Relaxed structures from a DFT study of gaseous GeMe3(tBu); name: (tert-butyl)trimethylgermane

They can include metastable forms and fragments. An ion may have rearranged or come apart. Learned potentials proposed many of the starting structures.

The neutral form of GeMe3(tBu) (7 C, 1 Ge and 18 H atoms, singlet), relaxed in ωB97X-D3(BJ):
26
pbc="F F F"
Ge 0.745 0.223 -0.474
C 1.381 -1.324 -1.488
H 0.637 -1.641 -2.234
H 2.311 -1.071 -2.019
H 1.588 -2.176 -0.823
C 0.334 1.674 -1.721
H 1.219 1.908 -2.333
H 0.041 2.588 -1.183
H -0.486 1.394 -2.4
C 2.16 0.811 0.741
H 1.826 1.66 1.358
H 3.042 1.134 0.167
H 2.469 -0.003 1.413
C -0.501 -1.319 1.602
C -0.871 -0.261 0.554
C -1.417 0.991 1.251
C -1.927 -0.825 -0.404
H 0.246 -0.939 2.318
H -0.087 -2.228 1.135
H -1.392 -1.622 2.182
H -2.313 0.746 1.85
H -0.674 1.434 1.936
H -1.708 1.767 0.524
H -2.202 -0.095 -1.183
H -1.571 -1.737 -0.91
H -2.85 -1.088 0.143

The cation of GeMe3(tBu) (7 C, 1 Ge and 18 H atoms, charge +1, doublet), relaxed in ωB97X-D3(BJ):
26
pbc="F F F"
Ge -0.776 -0.657 -0.479
C -0.18 -0.703 -2.309
H -0.982 -1.191 -2.889
H 0.738 -1.295 -2.424
H -0.032 0.303 -2.723
C -2.393 0.335 -0.147
H -3.23 -0.323 -0.437
H -2.445 1.247 -0.755
H -2.515 0.584 0.915
C -0.576 -2.295 0.513
H -1.185 -3.053 -0.008
H 0.464 -2.65 0.522
H -0.948 -2.198 1.541
C 0.564 0.468 1.979
C 0.847 0.717 0.523
C 0.451 2.062 -0.021
C 2.107 0.112 -0.03
H 1.207 1.161 2.557
H -0.474 0.7 2.26
H 0.82 -0.552 2.296
H 0.437 2.094 -1.12
H 1.226 2.784 0.302
H -0.509 2.417 0.378
H 2.222 0.278 -1.11
H 2.206 -0.96 0.198
H 2.957 0.617 0.47
